Relaxed point defects in BiAuS2 (P21/m)

Each is one defect in a periodic cell, named by the atoms that it adds and removes. Nearby atoms may have rearranged, and its site needn't be the most stable one. Unless it was free, the lattice is the bulk crystal's, which may come from another functional.

Bi in place of one S atom (Au12Bi13S23, charge -1), loosely relaxed in r2SCAN+rVV10:
48
Lattice="-2.3835 -8.1266 7.2229 -7.6556 8.1266 -0.1133 -5.2721 -8.1266 -7.3362" pbc="T T T"
S -8.246 -3.027 -6.072
S -8.13 -7.002 -6.027
S -12.67 -1.016 -6.02
Au -7.605 -7.094 -3.811
Au -7.745 -3.052 -3.843
Au -12.827 -4.964 -3.713
Au -5.128 -9.127 -3.628
Au -5.136 -5.064 -3.624
Bi -8.064 1.051 -1.779
S -7.924 -3.062 -1.572
S -7.765 -11.229 -1.532
S -12.339 -9.212 -1.509
S -7.844 -7.164 -1.549
S -12.293 -5.033 -1.497
S -7.919 5.118 -1.484
S -4.634 -9.115 -1.394
S -4.675 -5.079 -1.383
S -4.69 -0.974 -1.352
Bi -9.468 -9.233 -0.461
Bi -9.539 -5.136 -0.357
Bi -9.498 -13.169 -0.336
Bi -9.616 -1.106 -0.323
Bi -9.632 3.183 -0.273
Bi -1.926 -0.934 -0.172
Bi -13.47 -7.124 -0.083
Bi -5.789 -7.106 0.142
Bi -5.833 -3.009 0.099
Bi -5.803 5.035 0.128
Bi -5.712 -11.17 0.168
Bi -5.861 1.004 0.262
S -10.686 -7.24 0.888
S -10.659 1.01 1.129
S -7.361 -13.17 1.322
S -7.435 -9.14 1.341
S -10.758 -3.393 1.284
S -7.48 -1.066 1.338
S -7.408 -5.094 1.363
S -3.206 -2.675 1.398
S -7.482 3.077 1.357
Au -9.658 -7.075 2.953
Au -10.182 1.03 3.353
Au -10.209 -3.263 3.483
Au -7.593 -9.078 3.631
Au -2.513 -2.839 3.551
Au -7.575 -1.145 3.607
Au -7.55 -5.167 3.655
S -2.634 -7.073 5.736
S -7.034 -5.142 5.897

Bi in place of one Au atom (Au11Bi13S24, charge +2), loosely relaxed in r2SCAN+rVV10:
48
Lattice="-2.3835 -8.1266 7.2229 -7.6556 8.1266 -0.1133 -5.2721 -8.1266 -7.3362" pbc="T T T"
S -8.285 -3.055 -6.029
S -12.758 -0.948 -5.997
Au -7.864 -7.098 -3.784
Au -12.847 -5.118 -3.75
Au -7.799 -3.171 -3.797
Au -5.257 -9.04 -3.616
Au -5.154 -5.016 -3.625
Au -5.122 -1.53 -3.595
S -7.934 1.015 -1.779
S -7.978 -11.168 -1.571
S -12.317 -9.137 -1.506
S -7.924 -7.1 -1.495
S -12.343 -5.069 -1.52
S -7.919 -3.137 -1.516
S -7.897 5.147 -1.547
S -4.676 -9.116 -1.409
S -4.65 -5.1 -1.396
S -4.701 -1.194 -1.368
Bi -9.554 -9.181 -0.366
Bi -9.598 -13.229 -0.26
Bi -9.574 -5.051 -0.344
Bi -9.527 -1.03 -0.321
Bi -9.491 3.083 -0.35
Bi -1.898 -0.992 -0.199
Bi -5.835 -11.192 0.028
Bi -13.549 -7.099 -0.047
Bi -5.698 -7.128 0.036
Bi -5.768 -3.102 0.134
Bi -5.945 1.022 0.057
Bi -5.792 5.15 0.156
S -10.599 1.025 1.128
S -10.701 -2.979 1.155
S -7.433 -13.177 1.323
S -2.986 -3.071 1.256
S -7.402 -1.036 1.314
S -3.116 1.021 1.318
S -7.395 3.031 1.311
S -7.442 -9.185 1.362
S -10.713 -7.136 1.354
S -7.519 -5.108 1.413
Bi -8.847 -7.143 3.141
Au -10.177 -2.933 3.391
Au -10.09 1.022 3.36
Au -2.532 -3.019 3.493
Au -7.547 -1.108 3.595
Au -7.555 -4.615 3.675
S -2.649 -7.095 5.745
S -7.068 -4.959 5.886

Bi in place of one Au atom (Au11Bi13S24, charge +1, atomic moments summing to 0.7 μB), loosely relaxed in r2SCAN+rVV10:
48
Lattice="-2.3835 -8.1266 7.2229 -7.6556 8.1266 -0.1133 -5.2721 -8.1266 -7.3362" pbc="T T T"
S -8.26 -3.016 -6.056
S -12.738 -0.972 -6.006
Au -7.868 -7.122 -3.839
Au -7.74 -3.052 -3.829
Au -12.828 -5.103 -3.732
Au -5.192 -9.118 -3.622
Au -5.134 -4.977 -3.636
S -7.926 -11.198 -1.564
S -7.906 -7.106 -1.559
S -7.901 -3.051 -1.553
S -8.085 1.009 -1.566
S -12.328 -9.159 -1.489
S -12.307 -5.1 -1.513
S -7.899 5.104 -1.523
S -4.656 -9.149 -1.404
S -4.649 -5.064 -1.407
S -4.663 -1.058 -1.404
Bi -9.523 -9.168 -0.387
Bi -9.511 -5.068 -0.353
Bi -9.58 -13.203 -0.301
Bi -9.576 -1.076 -0.256
Bi -9.566 3.116 -0.291
Bi -1.899 -0.989 -0.216
Bi -13.512 -7.108 -0.058
Bi -5.745 -7.118 0.038
Bi -5.806 -11.208 0.066
Bi -5.776 -3.045 0.098
Bi -5.926 1.027 0.102
Bi -5.8 5.119 0.152
S -10.718 -7.119 1.185
S -10.681 -3.088 1.202
S -10.659 1.026 1.152
S -7.439 -13.192 1.315
S -7.376 -9.186 1.283
S -7.39 -5.052 1.316
S -3.013 -3.006 1.289
S -7.416 -1.043 1.345
S -3.117 1.023 1.272
S -7.423 3.053 1.334
Bi -9.211 -7.203 3.34
Au -10.14 -3.034 3.425
Au -10.163 1.045 3.377
Au -2.493 -3.027 3.508
Au -7.457 -9.448 3.576
Au -7.528 -4.86 3.616
Au -7.545 -1.105 3.618
S -2.662 -7.087 5.759
S -7.077 -5.019 5.862

Au in place of one S atom (Au13Bi12S23, charge +1), loosely relaxed in r2SCAN+rVV10:
48
Lattice="-2.3835 -8.1266 7.2229 -7.6556 8.1266 -0.1133 -5.2721 -8.1266 -7.3362" pbc="T T T"
S -8.291 -3.083 -6.099
S -12.589 -1.021 -5.932
Au -7.74 -3.313 -3.904
Au -7.877 -7.023 -3.836
Au -12.793 -5.233 -3.808
Au -5.065 -9.146 -3.555
Au -5.168 -5.062 -3.587
Au -7.73 -0.866 -2.329
S -8.019 -11.132 -1.56
S -12.368 -5.117 -1.556
S -7.849 -3.14 -1.608
S -12.317 -9.152 -1.512
S -7.966 -7.062 -1.547
S -7.932 5.079 -1.514
S -4.647 -5.031 -1.355
S -4.438 -1.019 -1.423
S -4.694 -9.119 -1.31
Bi -6.087 1.023 -0.721
Bi -9.535 -13.276 -0.258
Bi -9.51 3.064 -0.282
Bi -9.572 -9.069 -0.23
Bi -9.674 -5.159 -0.233
Bi -1.808 -0.926 -0.064
Bi -13.359 -7.128 0.011
Bi -9.675 -0.985 -0.04
Bi -5.924 -11.189 0.057
Bi -5.842 -7.058 0.07
Bi -5.772 -3 0.115
Bi -5.814 5.04 0.117
S -10.768 -3.045 1.235
S -7.354 2.912 1.242
S -7.391 -9.153 1.319
S -7.427 -4.926 1.255
S -2.945 -3.186 1.275
S -7.374 -0.882 1.274
S -3.176 1.019 1.283
S -7.412 -13.26 1.36
S -3.069 -7.042 1.392
S -10.54 -7.005 1.473
Au -10.205 -3.084 3.442
Au -7.428 -4.845 3.523
Au -2.465 -3.165 3.517
Au -10.128 1.009 3.479
Au -7.36 -9.168 3.587
Au -7.45 -0.9 3.564
Au -9.488 -6.753 3.746
S -6.942 -4.975 5.736
S -2.568 -7.147 5.867

Au in place of one S atom (Au13Bi12S23, charge +3), loosely relaxed in r2SCAN+rVV10:
48
Lattice="-2.3835 -8.1266 7.2229 -7.6556 8.1266 -0.1133 -5.2721 -8.1266 -7.3362" pbc="T T T"
S -8.248 -3.119 -5.983
S -12.717 -0.924 -6.007
Au -7.871 -7.099 -3.789
Au -12.881 -5.141 -3.794
Au -7.798 -3.315 -3.746
Au -5.377 -9.018 -3.624
Au -5.179 -5.201 -3.613
Au -5.309 -1.239 -3.574
S -7.854 0.965 -1.926
S -8.064 -11.076 -1.58
S -12.376 -5.066 -1.571
S -12.285 -9.278 -1.546
S -7.976 -7.117 -1.496
S -8.004 -3.271 -1.465
S -7.895 5.089 -1.539
S -4.751 -9.117 -1.412
S -4.711 -5.163 -1.38
S -4.755 -1.278 -1.348
Bi -9.494 3.04 -0.417
Bi -9.623 -5.135 -0.287
Bi -9.575 -1.064 -0.329
Bi -9.517 -13.264 -0.204
Bi -9.549 -9.15 -0.239
Bi -1.825 -1.013 -0.209
Bi -13.371 -7.169 -0.11
Bi -5.92 0.99 -0.064
Bi -5.873 -11.19 0.062
Bi -5.779 -7.185 0.089
Bi -5.788 -3.14 0.142
Bi -5.764 5.065 0.206
S -10.741 -2.966 1.149
S -10.664 0.988 1.121
S -2.959 -3.099 1.225
S -7.304 -13.307 1.343
S -7.431 -1.057 1.274
S -3.086 1.004 1.309
S -7.435 2.965 1.263
S -7.437 -9.227 1.386
Au -10.924 -7.168 1.479
S -7.794 -5.426 1.674
Au -10.143 0.946 3.338
Au -9.024 -6.646 3.353
Au -10.228 -2.928 3.393
Au -2.578 -2.962 3.484
Au -7.531 -1.305 3.558
Au -7.557 -4.334 3.753
S -2.576 -7.162 5.714
S -6.951 -4.95 5.903

Au in place of one S atom (Au13Bi12S23, charge -1), relaxed in r2SCAN+rVV10:
48
Lattice="-2.3835 -8.1266 7.2229 -7.6556 8.1266 -0.1133 -5.2721 -8.1266 -7.3362" pbc="T T T"
S -8.298 -3.155 -6.043
S -12.722 -0.969 -6.01
Au -7.873 -7.193 -3.757
Au -7.852 -3.076 -3.802
Au -12.767 -5.099 -3.661
Au -5.211 -9.215 -3.631
Au -5.02 -5.193 -3.628
S -7.925 1.114 -1.775
S -7.911 -11.318 -1.58
S -8.061 -7.101 -1.482
S -8.039 -3.248 -1.535
S -4.627 -0.943 -1.51
S -7.935 5.045 -1.49
S -4.674 -9.26 -1.416
S -4.649 -5.214 -1.389
S -12.179 -5.127 -1.438
Bi -9.465 -1.041 -0.492
Bi -9.776 -9.221 -0.442
Bi -9.576 2.965 -0.271
Bi -9.522 -13.317 -0.239
Bi -1.906 -1.046 -0.182
Bi -13.331 -7.19 -0.095
Bi -5.815 -3.046 -0.117
Bi -5.902 1.048 -0.066
Bi -5.914 -7.284 0.004
Bi -5.876 -11.273 0.069
Bi -5.867 5.096 0.194
Bi -9.649 -5.167 0.638
S -10.661 0.917 1.126
S -7.576 -9.236 1.228
S -10.691 -2.757 1.222
S -7.402 -1.035 1.193
S -7.347 -13.35 1.328
S -3.059 -3.096 1.277
S -3.082 0.941 1.335
S -7.116 -5.016 1.419
S -7.42 3.036 1.384
Au -10.9 -7.629 1.502
Au -10.007 -5.843 3.312
Au -10.195 0.908 3.365
Au -7.513 -9.225 3.497
Au -2.449 -3.183 3.485
Au -10.199 -2.894 3.463
Au -7.654 -1.066 3.466
Au -7.204 -4.97 3.684
S -7.17 -1.095 5.698
S -2.652 -7.208 5.757
S -6.966 -4.989 5.934

Au in place of one S atom (Au13Bi12S23, charge -3), loosely relaxed in r2SCAN+rVV10:
48
Lattice="-2.3835 -8.1266 7.2229 -7.6556 8.1266 -0.1133 -5.2721 -8.1266 -7.3362" pbc="T T T"
S -8.292 -2.82 -6.09
S -12.676 -0.987 -6.121
Au -9.163 -0.335 -5.393
Au -7.578 -7.195 -3.883
Au -8.056 -2.771 -3.811
Au -12.659 -0.966 -3.846
Au -4.995 -5.18 -3.663
Au -12.788 -5.071 -3.711
S -7.858 -11.223 -1.616
S -12.264 -9.189 -1.592
S -7.816 -6.866 -1.647
S -12.045 -5.122 -1.555
S -8.198 -3.23 -1.58
S -12.244 -1.035 -1.606
S -7.898 5.152 -1.552
S -4.616 -5.086 -1.426
S -4.737 -0.967 -1.438
S -7.89 1.04 -1.435
Bi -9.395 -8.749 -0.42
Bi -9.567 -1.117 -0.359
Bi -9.44 -13.147 -0.3
Bi -1.944 -0.983 -0.286
Bi -9.549 3.099 -0.288
Bi -5.641 -11.282 -0.077
Bi -13.334 -7.155 -0.056
Bi -6.025 -3.102 -0.095
Bi -5.819 -7.117 0.049
Bi -5.836 1.037 0.139
Bi -5.711 5.162 0.074
Bi -10.117 -6.096 1.022
S -10.678 1.071 1.092
S -7.342 -9.222 1.246
S -3.145 -3.06 1.238
S -10.735 -2.909 1.179
S -7.266 -13.244 1.297
S -7.36 -5.145 1.331
S -7.433 -1.06 1.294
S -2.943 1.017 1.256
S -7.417 3.125 1.343
Au -2.574 -3.175 3.447
Au -10.333 -2.746 3.409
Au -7.497 -8.991 3.523
Au -2.799 -7.044 3.466
Au -9.833 -6.934 3.512
Au -7.219 -5.179 3.614
Au -7.595 -1.099 3.559
S -2.891 -7.072 5.725
S -6.94 -5.121 5.886

Au in place of one S atom (Au13Bi12S23, charge +2, atomic moments summing to 0.7 μB), loosely relaxed in r2SCAN+rVV10:
48
Lattice="-2.3835 -8.1266 7.2229 -7.6556 8.1266 -0.1133 -5.2721 -8.1266 -7.3362" pbc="T T T"
S -8.254 -3.112 -5.976
S -12.721 -0.936 -6.003
Au -7.868 -7.092 -3.783
Au -12.885 -5.145 -3.798
Au -7.802 -3.303 -3.739
Au -5.338 -9.029 -3.619
Au -5.166 -5.171 -3.627
Au -5.27 -1.248 -3.58
S -7.868 0.964 -1.896
S -8.041 -11.109 -1.582
S -12.285 -9.264 -1.55
S -12.364 -5.076 -1.577
S -7.972 -7.12 -1.491
S -7.994 -3.276 -1.457
S -7.887 5.104 -1.535
S -4.758 -9.11 -1.399
S -4.707 -5.156 -1.389
S -4.759 -1.276 -1.345
Bi -9.496 3.044 -0.423
Bi -9.619 -5.145 -0.274
Bi -9.575 -1.072 -0.334
Bi -9.542 -13.266 -0.221
Bi -9.554 -9.164 -0.247
Bi -1.839 -1.009 -0.197
Bi -13.381 -7.162 -0.113
Bi -5.923 0.99 -0.061
Bi -5.884 -11.2 0.065
Bi -5.778 -7.169 0.103
Bi -5.788 -3.154 0.139
Bi -5.763 5.073 0.202
S -10.64 0.985 1.104
S -2.975 -3.105 1.226
S -10.73 -2.975 1.155
S -7.336 -13.303 1.326
S -7.424 -1.052 1.269
S -3.093 1 1.313
S -7.435 2.972 1.259
S -7.437 -9.225 1.377
Au -10.91 -7.195 1.454
S -7.795 -5.432 1.684
Au -10.165 0.962 3.337
Au -9.06 -6.632 3.378
Au -10.212 -2.93 3.397
Au -2.559 -2.999 3.48
Au -7.523 -1.287 3.553
Au -7.531 -4.323 3.745
S -2.62 -7.142 5.717
S -6.968 -4.947 5.904

Au in place of one S atom (Au13Bi12S23, charge -2, atomic moments summing to 0.6 μB), relaxed in r2SCAN+rVV10:
48
Lattice="-2.3835 -8.1266 7.2229 -7.6556 8.1266 -0.1133 -5.2721 -8.1266 -7.3362" pbc="T T T"
S -12.714 -0.914 -6.071
S -8.279 -3.07 -6.044
Au -7.834 -7.19 -3.816
Au -7.894 -3.085 -3.794
Au -5.181 -9.19 -3.691
Au -4.996 -5.186 -3.682
Au -12.69 -5.028 -3.627
S -7.943 1.073 -1.684
S -7.9 -11.239 -1.555
S -4.641 -9.257 -1.475
S -8.02 -7.064 -1.544
S -8.052 -3.328 -1.533
S -4.671 -0.892 -1.48
S -7.939 5.022 -1.47
S -4.605 -5.161 -1.444
S -12.072 -5.043 -1.426
Bi -9.471 -1.139 -0.49
Bi -9.693 -9.095 -0.363
Bi -9.542 -13.257 -0.301
Bi -1.93 -1.022 -0.245
Bi -9.574 2.976 -0.228
Bi -5.851 -7.258 -0.063
Bi -13.355 -7.159 -0.139
Bi -5.82 -3.056 -0.13
Bi -5.803 -11.266 0.048
Bi -5.918 1.047 0.033
Bi -5.833 5.138 0.212
Bi -9.591 -5.333 0.748
S -10.712 0.848 1.054
S -7.497 -9.167 1.244
S -10.678 -2.89 1.225
S -7.431 -1.09 1.222
S -7.336 -13.33 1.274
S -3.104 -3.1 1.292
S -3.053 0.975 1.281
S -7.022 -5.047 1.449
S -7.432 3.073 1.425
Au -11.148 -7.603 1.535
Au -2.794 -7.284 3.426
Au -9.916 -6.004 3.383
Au -7.482 -9.08 3.511
Au -2.525 -3.116 3.507
Au -10.224 -2.973 3.477
Au -7.653 -1.172 3.495
Au -7.145 -5.03 3.718
S -2.847 -7.188 5.688
S -7.125 -1.156 5.712
S -7.015 -5.03 5.979

Au in place of one Bi atom (Au13Bi11S24, charge -2), relaxed in r2SCAN+rVV10:
48
Lattice="-2.3835 -8.1266 7.2229 -7.6556 8.1266 -0.1133 -5.2721 -8.1266 -7.3362" pbc="T T T"
S -8.315 -3.048 -6.019
S -12.524 -0.807 -5.989
Au -7.821 -7.056 -3.816
Au -12.698 -4.762 -3.766
Au -7.832 -3.028 -3.791
Au -7.773 1.011 -3.751
Au -5.225 -5.015 -3.663
Au -5.157 -9.255 -3.631
S -7.934 -11.126 -1.505
Au -12.484 -7.129 -1.462
S -7.974 -7.119 -1.548
S -12.19 -4.832 -1.547
S -7.965 -3.074 -1.517
S -7.936 1.013 -1.474
S -7.922 5.06 -1.506
S -4.729 -9.241 -1.37
S -4.718 -5.052 -1.421
S -4.62 -0.981 -1.354
Bi -9.398 -13.27 -0.321
Bi -9.594 -1.056 -0.309
Bi -9.616 3.092 -0.251
Bi -9.648 -9.102 -0.183
Bi -9.566 -5.151 -0.19
Bi -1.659 -0.894 -0.151
Bi -5.821 -7.153 0.02
Bi -5.827 -3.016 0.099
Bi -5.756 1.051 0.068
Bi -5.936 -11.299 0.239
Bi -5.888 5.164 0.252
S -10.687 -3.049 1.226
S -7.342 -13.414 1.312
S -10.777 -7.103 1.279
S -3.117 -7.124 1.277
S -3.028 -3.023 1.321
S -7.452 -1.021 1.292
S -3.006 1.04 1.29
S -7.469 3.059 1.326
S -7.433 -9.135 1.373
S -7.369 -5.073 1.374
Au -10.135 -3.036 3.442
Au -2.864 -7.12 3.548
Au -7.438 -1.367 3.529
Au -7.538 -9.094 3.649
Au -2.5 -3.071 3.55
Au -7.521 -5.066 3.654
S -2.563 -7.084 5.797
S -6.955 -1.302 5.753
S -7.065 -5.049 5.895

Au in place of one Bi atom (Au13Bi11S24, charge -1, atomic moments summing to 0.7 μB), relaxed in r2SCAN+rVV10:
48
Lattice="-2.3835 -8.1266 7.2229 -7.6556 8.1266 -0.1133 -5.2721 -8.1266 -7.3362" pbc="T T T"
S -8.265 -3.107 -6.045
S -12.533 -0.826 -5.973
Au -7.813 -7.068 -3.789
Au -12.707 -4.742 -3.765
Au -7.781 -3.095 -3.812
Au -7.778 1.003 -3.805
Au -5.207 -5.046 -3.654
Au -5.169 -9.238 -3.611
S -7.929 -11.13 -1.517
S -7.959 -7.118 -1.518
S -12.268 -4.855 -1.533
S -7.953 -3.093 -1.537
S -7.932 1.021 -1.517
S -7.91 5.074 -1.505
S -4.73 -9.223 -1.354
Au -12.861 -7.103 -1.413
S -4.706 -5.078 -1.413
S -4.625 -1.004 -1.361
Bi -9.39 -13.246 -0.271
Bi -9.581 -1.057 -0.318
Bi -9.584 3.095 -0.293
Bi -9.619 -9.113 -0.22
Bi -9.568 -5.143 -0.176
Bi -1.667 -0.931 -0.099
Bi -5.802 -7.144 0.051
Bi -5.835 -3.021 0.081
Bi -5.757 1.042 0.05
Bi -5.935 -11.257 0.253
Bi -5.884 5.13 0.253
S -10.817 -7.125 1.219
S -10.686 -3.04 1.226
S -10.718 1.011 1.168
S -7.322 -13.409 1.317
S -2.985 -2.971 1.3
S -7.438 -1.026 1.291
S -3.001 1.04 1.312
S -7.461 3.047 1.326
S -7.467 -9.116 1.375
S -7.405 -5.08 1.382
Au -10.124 -3.023 3.441
Au -2.701 -7.128 3.533
Au -2.464 -3.014 3.536
Au -7.437 -1.354 3.538
Au -7.579 -9.109 3.651
Au -7.553 -5.046 3.662
S -2.45 -7.097 5.779
S -7.029 -1.233 5.776
S -7.054 -5.033 5.894
